Relaxed structures: Hg0.4375Cd0.5625S/Hg0.375Mg0.625S0.4375Se0.5625 on InP(001)

Each layer is strained to the substrate's lattice, and an alloy is one quasirandom cell.

A superlattice of the two layers (Cd14Hg19Mg15S33Se15), relaxed in r2SCAN:
96
Lattice="8.3226 0 0 0 8.3226 0 0 0 35.3335" pbc="T T T"
Hg 0.005 0.02 0.709
Hg 0.015 4.144 0.726
Cd 4.164 4.167 0.788
Cd 4.168 8.317 0.756
S 6.249 0.004 2.207
S 2.083 4.175 2.24
S 6.254 4.157 2.216
S 2.084 8.314 2.22
Hg 2.093 2.077 3.702
Cd 6.254 2.077 3.672
Cd 6.254 6.245 3.668
Cd 2.076 6.251 3.697
S 4.173 6.243 5.134
S 8.318 6.221 5.141
S 4.197 2.081 5.164
S 8.31 2.093 5.157
Cd 0 4.161 6.627
Cd 4.175 4.17 6.607
Cd 4.169 8.316 6.602
Hg 8.315 8.314 6.613
S 2.097 0 8.068
S 2.092 4.161 8.062
S 6.244 4.18 8.082
S 6.226 8.308 8.089
Hg 2.086 2.081 9.555
Hg 6.238 2.083 9.551
Hg 2.095 6.241 9.556
Cd 6.246 6.243 9.558
S 0 2.076 11.039
S 4.184 6.254 11.035
S 8.318 6.25 11.02
S 4.162 2.072 11.053
Cd 4.172 4.168 12.471
Hg 8.309 4.169 12.51
Cd 4.163 8.319 12.509
Hg 8.318 8.318 12.532
S 2.108 4.19 13.938
S 6.211 4.17 13.978
S 2.1 8.304 13.995
S 6.219 8.314 14.007
Hg 2.112 2.11 15.414
Cd 6.23 2.089 15.428
Cd 2.102 6.223 15.455
Cd 6.217 6.233 15.465
S 4.179 2.094 16.945
S 8.321 2.172 16.868
S 0.004 6.148 16.874
S 4.152 6.224 16.963
Hg 0.06 0.005 18.232
Mg 4.117 0.006 18.212
Mg 4.18 4.149 18.291
Mg 8.295 4.161 18.295
S 6.239 4.134 19.599
Se 6.176 0.008 19.704
Se 2.07 4.15 19.76
Se 2.165 0.015 19.855
Hg 6.183 6.143 21.184
Mg 2.009 2.111 21.302
Hg 6.264 2.15 21.255
Mg 2.084 6.215 21.251
S 0.03 2.113 22.73
Se 0.014 6.224 22.741
Se 4.097 2.177 22.779
Se 4.096 6.136 22.82
Hg 4.201 0.01 24.29
Hg 8.272 0.064 24.269
Hg 0.011 4.112 24.35
Mg 4.18 4.133 24.39
S 6.246 0.041 25.849
S 2.168 4.126 25.773
S 6.184 4.13 25.775
Se 2.063 0.037 25.878
Mg 6.223 6.231 27.05
Mg 2.102 6.144 27.125
Mg 6.228 2.107 27.181
Mg 2.095 2.188 27.249
S 8.309 2.205 28.492
Se 8.304 6.111 28.509
S 4.174 2.118 28.565
Se 4.181 6.207 28.595
Hg 0.066 0.046 29.893
Mg 4.126 0.079 29.913
Mg 4.203 4.079 30.042
Mg 8.268 4.079 30.056
Se 6.195 0.043 31.396
S 6.235 4.094 31.389
Se 2.157 0.043 31.539
Se 2.07 4.119 31.486
Mg 2.081 6.225 32.922
Hg 6.189 6.176 32.875
Mg 2.001 2.101 33.049
Hg 6.294 2.113 33.048
Se 0.026 6.235 34.433
S 0.053 2.09 34.511
Se 4.09 2.093 34.521
Se 4.087 6.229 34.493
